Relaxed structures: Im-3m Nb(100) on P-421m BaSe3(001)

5 cells of Nb(100) on 1 of BaSe3(001), with [012] along [100]; the film is strained by −0.8% and −0.8% in the plane and +1.1% along its normal. The learned potential PET-MAD placed the film on the substrate, for up to three pairs of terminations. DFT then relaxed up to 6 Å on each side of the interface, with the rest of the substrate held and the rest of the film rigid, and the same atoms of each slab alone.

The interface (12 Ba, 35 Nb and 36 Se atoms), relaxed in r2SCAN+rVV10:
83
Lattice="7.3075 0 0 0 7.3075 0 0 0 50.4" pbc="T T F"
Se 5.935 2.296 7.032
Se 1.35 5.029 7.041
Se 7.296 3.659 8.421
Ba 7.306 0.019 8.956
Ba 3.65 3.667 8.953
Se 3.659 0.01 9.806
Se 2.22 1.436 11.042
Se 5.088 5.875 11.034
Se 5.886 2.237 11.208
Se 1.414 5.074 11.205
Se 0 3.654 12.51
Ba 0 0 13.234
Ba 3.654 3.654 13.234
Se 3.654 0 13.958
Se 2.256 1.397 15.29
Se 5.051 5.91 15.29
Se 5.91 2.256 15.406
Se 1.397 5.051 15.406
Se 0 3.654 16.738
Ba 0 0 17.463
Ba 3.654 3.654 17.463
Se 3.654 0 18.187
Se 2.256 1.397 19.519
Se 5.051 5.91 19.519
Se 5.91 2.256 19.635
Se 1.397 5.051 19.635
Se 0 3.654 20.967
Ba 0 0 21.691
Ba 3.654 3.654 21.691
Se 3.654 0 22.415
Se 2.256 1.397 23.747
Se 5.051 5.91 23.747
Se 5.91 2.256 23.863
Se 1.397 5.051 23.863
Se 0 3.654 25.195
Ba 0 0 25.92
Ba 3.654 3.654 25.92
Se 3.683 0.05 27.835
Se 1.775 5.487 28.04
Se 1.815 1.857 28.131
Se 5.583 1.905 28.065
Se 5.551 5.537 28.115
Ba 3.684 3.734 29.814
Ba 0.04 0.044 29.997
Se 2.896 1.615 32.338
Se 5.981 2.994 32.32
Se 1.525 4.705 32.324
Se 4.61 6.075 32.308
Nb 5.207 0.903 33.649
Nb 3.752 3.853 33.571
Nb 0.806 2.394 33.65
Nb 6.694 5.299 33.656
Nb 2.303 6.789 33.658
Nb 0.125 0.233 35.284
Nb 3.046 1.698 35.274
Nb 5.965 3.149 35.269
Nb 1.591 4.616 35.277
Nb 4.514 6.072 35.274
Nb 5.268 0.991 36.872
Nb 0.874 2.453 36.878
Nb 3.801 3.913 36.853
Nb 6.727 5.381 36.871
Nb 2.342 6.843 36.877
Nb 0.177 0.292 38.558
Nb 3.1 1.754 38.558
Nb 6.024 3.215 38.558
Nb 1.639 4.676 38.558
Nb 4.562 6.138 38.558
Nb 5.294 1.023 40.235
Nb 0.909 2.485 40.235
Nb 3.832 3.946 40.235
Nb 6.755 5.408 40.235
Nb 2.371 6.869 40.235
Nb 0.177 0.29 41.905
Nb 3.1 1.752 41.905
Nb 6.023 3.213 41.905
Nb 1.639 4.675 41.905
Nb 4.562 6.136 41.905
Nb 5.291 1.018 43.395
Nb 0.907 2.479 43.395
Nb 3.83 3.941 43.395
Nb 6.753 5.402 43.395
Nb 2.368 6.864 43.395

The slab of P-421m BaSe3(001) alone (12 Ba and 36 Se atoms), relaxed in r2SCAN+rVV10:
48
Lattice="7.3075 0 0 0 7.3075 0 0 0 38.4" pbc="T T F"
Se 5.935 2.296 6.653
Se 1.35 5.029 6.663
Se 7.296 3.659 8.043
Ba 7.306 0.019 8.577
Ba 3.65 3.667 8.574
Se 3.659 0.01 9.427
Se 2.22 1.436 10.664
Se 5.088 5.875 10.656
Se 5.886 2.237 10.829
Se 1.414 5.074 10.827
Se 0 3.654 12.131
Ba 0 0 12.855
Ba 3.654 3.654 12.855
Se 3.654 0 13.58
Se 2.256 1.397 14.912
Se 5.051 5.91 14.912
Se 5.91 2.256 15.028
Se 1.397 5.051 15.028
Se 0 3.654 16.36
Ba 0 0 17.084
Ba 3.654 3.654 17.084
Se 3.654 0 17.808
Se 2.256 1.397 19.14
Se 5.051 5.91 19.14
Se 5.91 2.256 19.256
Se 1.397 5.051 19.256
Se 0 3.654 20.588
Ba 0 0 21.313
Ba 3.654 3.654 21.313
Se 3.654 0 22.037
Se 2.256 1.397 23.369
Se 5.051 5.91 23.369
Se 5.91 2.256 23.485
Se 1.397 5.051 23.485
Se 0 3.654 24.817
Ba 0 0 25.541
Ba 3.654 3.654 25.541
Se 3.655 7.305 26.232
Se 2.254 1.398 27.559
Se 5.056 5.903 27.559
Se 5.888 2.231 27.771
Se 1.419 5.07 27.774
Se 0 3.649 29.029
Ba 3.655 3.649 29.852
Ba 0 7.305 29.853
Se 3.657 7.301 30.35
Se 2.289 1.362 31.732
Se 5.025 5.933 31.733

The strained slab of Im-3m Nb(100) alone (35 Nb atoms), relaxed in r2SCAN+rVV10:
35
Lattice="7.3075 0 0 0 7.3075 0 0 0 23.04" pbc="T T F"
Nb 5.281 1.025 6.733
Nb 0.896 2.487 6.733
Nb 3.819 3.948 6.733
Nb 6.742 5.41 6.733
Nb 2.358 6.871 6.733
Nb 0.165 0.295 8.201
Nb 3.088 1.757 8.201
Nb 6.011 3.219 8.201
Nb 1.626 4.68 8.201
Nb 4.549 6.141 8.201
Nb 5.28 1.027 9.835
Nb 0.896 2.489 9.835
Nb 3.819 3.95 9.835
Nb 6.742 5.412 9.835
Nb 2.357 6.873 9.835
Nb 0.167 0.298 11.517
Nb 3.09 1.76 11.517
Nb 6.013 3.221 11.517
Nb 1.629 4.683 11.517
Nb 4.551 6.144 11.517
Nb 5.283 1.03 13.194
Nb 0.899 2.491 13.194
Nb 3.822 3.953 13.194
Nb 6.745 5.414 13.194
Nb 2.36 6.876 13.194
Nb 0.167 0.296 14.864
Nb 3.09 1.758 14.864
Nb 6.013 3.22 14.864
Nb 1.628 4.681 14.864
Nb 4.551 6.143 14.864
Nb 5.281 1.024 16.355
Nb 0.896 2.485 16.355
Nb 3.819 3.947 16.355
Nb 6.742 5.408 16.355
Nb 2.358 6.87 16.355
